Relaxed surfaces of KNbS2 (P63/mmc)

Miller indices refer to the conventional cell with roughly a = 3.5 Å, c = 15.6 Å. A slab's termination, or an adsorbate's site, needn't be the most stable one. Unless it was free, the lattice is the bulk crystal's, which may come from another functional.

A (0001) slab (4 K, 4 Nb and 8 S atoms), relaxed in r2SCAN:
16
Lattice="3.4628 0 0 0 5.9978 0 0 0 31.1009" pbc="T T F"
K 0 5.974 7.946
S 0 2.013 10.134
S 1.731 4.988 10.155
Nb 0 0.01 11.667
Nb 1.731 2.988 11.66
S 0 2.001 13.201
S 1.731 4.996 13.199
K 0 5.996 15.548
K 1.731 3 15.553
S 1.731 0.998 17.9
S 0 4.001 17.902
Nb 0 0.011 19.441
Nb 1.731 2.989 19.434
S 0 4.008 20.946
S 1.731 0.986 20.967
K 1.731 3.023 23.155

A (0001) slab (2 K, 2 Nb and 4 S atoms), relaxed in r2SCAN with the first 3 atoms held:
8
Lattice="3.4628 0 0 -1.7314 2.9989 0 0 0 28.7514" pbc="T T F"
K 0 0 13.201
S 0 1.999 15.55
Nb 0 0 17.086
S 1.731 1 7.834
Nb 0 0 9.311
S 1.731 1 10.869
S 0 1.999 18.627
K 0 0 20.937
